Relaxed structures from a DFT study of interstitial O in amorphous In-Ga-Zn oxide (In:Ga:Zn = 1:3:2)

They can include metastable forms and reference structures, such as a clean host or a free molecule. Learned potentials proposed many of the starting structures, and made any amorphous part.

A periodic cell (Ga36In12O97Zn24, charge -2), relaxed in HSE06:
169
Lattice="12.9295 0 0 0 12.9295 0 0 0 12.9295" pbc="T T T"
Ga 4.084 6.587 0.087
Ga 1.105 7.763 0.158
O 1.796 11.473 0.161
O 6.811 1.873 0.455
O 2.146 2.131 0.567
Ga 3.93 1.978 0.659
O 5.481 7.587 0.725
In 8.411 3.323 0.834
O 4.662 10.488 0.797
O 4.274 0.176 0.938
O 6.088 5.027 0.937
O 0.457 6.233 0.91
Ga 7.24 6.496 1.158
In 11.382 6.179 1.329
Ga 11.013 9.772 1.304
O 3.29 5.598 1.421
O 0.22 0.715 1.605
O 10.332 12.572 1.621
O 1.56 8.751 1.673
Ga 1.356 10.614 1.738
O 7.303 12.151 1.732
O 12.429 10.798 1.905
O 8.542 5.052 1.979
O 10.78 8.021 2.008
Ga 6.882 1.009 2.076
Ga 4.753 4.739 2.143
O 9.35 10.017 2.134
Ga 1.332 2.022 2.205
O 4.457 2.945 2.15
Zn 1.506 5.197 2.196
O 8.39 1.97 2.532
Ga 8.946 11.731 2.501
Ga 11.936 12.697 2.549
O 7.452 7.676 2.564
In 4.891 11.685 2.554
O 0.675 3.589 2.777
O 2.644 11.395 2.852
O 11.201 5.195 3.1
Ga 9.118 8.34 3.063
Ga 2.213 7.993 3.281
O 5.663 0.642 3.434
Zn 5.682 7.564 3.516
O 3.972 8.375 3.455
O 2.376 1.268 3.562
Ga 9.304 4.982 3.639
O 5.286 5.583 3.637
O 11.28 1.327 3.682
Zn 4.107 1.989 3.825
O 1.661 6.341 3.848
Zn 12.024 3.515 3.914
Ga 9.447 1.549 4.016
O 12.904 12.311 4.131
O 9.491 6.784 4.247
O 5.484 10.654 4.221
Ga 1.85 12.527 4.156
O 9.196 12.453 4.159
O 1.624 9.284 4.439
O 9.887 3.447 4.539
Zn 11.422 6.547 4.643
O 8.957 9.355 4.652
In 3.658 9.859 4.963
Zn 7.045 9.848 5.072
In 5.88 4.516 5.24
O 7.917 4.89 5.244
Ga 12.195 0.76 5.317
Zn 6.313 1.131 5.327
O 5.033 2.68 5.34
O 6.462 7.952 5.31
O 8.162 1.67 5.399
O 12.569 5.239 5.467
O 2.885 11.751 5.515
Ga 1.437 5.705 5.591
Zn 8.04 6.882 5.597
O 12.418 2.648 5.729
O 11.636 8.11 5.821
Zn 0.381 9.084 5.785
Ga 9.471 11.891 5.919
O 1.054 0.566 6.057
Ga 9.987 8.92 6.126
Ga 8.615 3.298 6.152
O 2.335 4.248 6.184
O 7.753 11.231 6.322
O 10.699 0.295 6.358
O 3.83 8.791 6.698
Ga 11.694 4.12 6.758
O 1.216 7.187 6.81
Zn 5.241 7.516 6.82
O 10.452 10.552 6.774
O 5.207 5.499 6.881
Ga 1.641 11.941 6.881
O 5.84 0.431 7.092
In 1.182 2.482 7.07
O 8.927 7.785 7.095
O 0.489 10.55 7.052
O 10.087 3.205 7.328
Zn 3.859 3.994 7.348
O 10.788 5.669 7.366
O 7.297 3.38 7.519
Ga 6.883 11.936 7.732
Zn 4.037 0.59 7.792
In 12.333 6.895 7.795
Zn 10.8 1.456 7.934
Zn 2.514 8.216 7.932
O 3.025 2.241 7.998
O 0.141 4.108 8.054
O 12.727 1.336 8.275
O 2.685 12.173 8.345
Zn 6.439 4.942 8.438
O 6.23 7.718 8.438
In 11.844 10.592 8.415
Zn 6.879 1.729 8.477
O 8.129 0.007 8.617
Zn 9.611 4.749 8.561
Ga 8.05 7.621 8.687
O 12.008 8.585 8.939
O 5.811 11.052 8.932
O 4.769 4.171 9.16
O 8.096 5.817 9.233
O 3.255 7.004 9.375
O 2.297 9.437 9.537
O 4.801 0.928 9.632
Zn 6.14 9.237 9.636
O 10.347 1.229 9.822
Ga 0.448 4.444 9.838
O 12.795 6.185 9.841
O 10.465 11.187 9.814
Ga 2.035 11.255 9.831
O 8.086 9.002 9.876
O 0.226 11.494 9.929
Ga 3.664 5.365 10.008
Ga 9.327 12.595 9.978
In 12.693 0.996 10.241
In 3.2 2.251 10.201
O 2.245 4.182 10.193
Ga 5.03 12.125 10.183
O 7.201 2.092 10.338
O 10.053 4.109 10.323
Ga 12.002 7.704 10.601
Ga 3.291 8.374 10.626
Zn 8.991 2.474 10.724
O 1.769 0.928 10.901
O 10.225 7.404 10.854
O 12.675 3.166 10.992
O 3.496 11.518 10.987
O 4.936 9.007 11.131
In 9.038 5.734 11.33
Zn 11.75 11.131 11.389
O 4.586 5.596 11.567
Ga 6.189 1.416 11.658
In 8.979 8.899 11.736
O 5.957 12.526 11.712
Ga 11.151 3.65 11.792
O 8.868 12.712 11.751
O 4.644 2.534 11.932
O 12.094 0.057 11.994
O 7.8 4.169 11.955
Zn 5.899 4.28 12.009
O 12.871 8.511 11.958
O 2.744 7.628 12.242
O 10.594 10.014 12.483
O 10.015 2.425 12.63
O 7.337 9.873 12.586
O 10.681 5.136 12.71
O 8.208 7.094 12.657
Zn 7.492 11.757 12.667
Zn 1.061 0.433 12.753
Zn 10.373 0.482 12.804
Ga 5.673 9.21 12.84
Ga 3.598 11.703 12.823
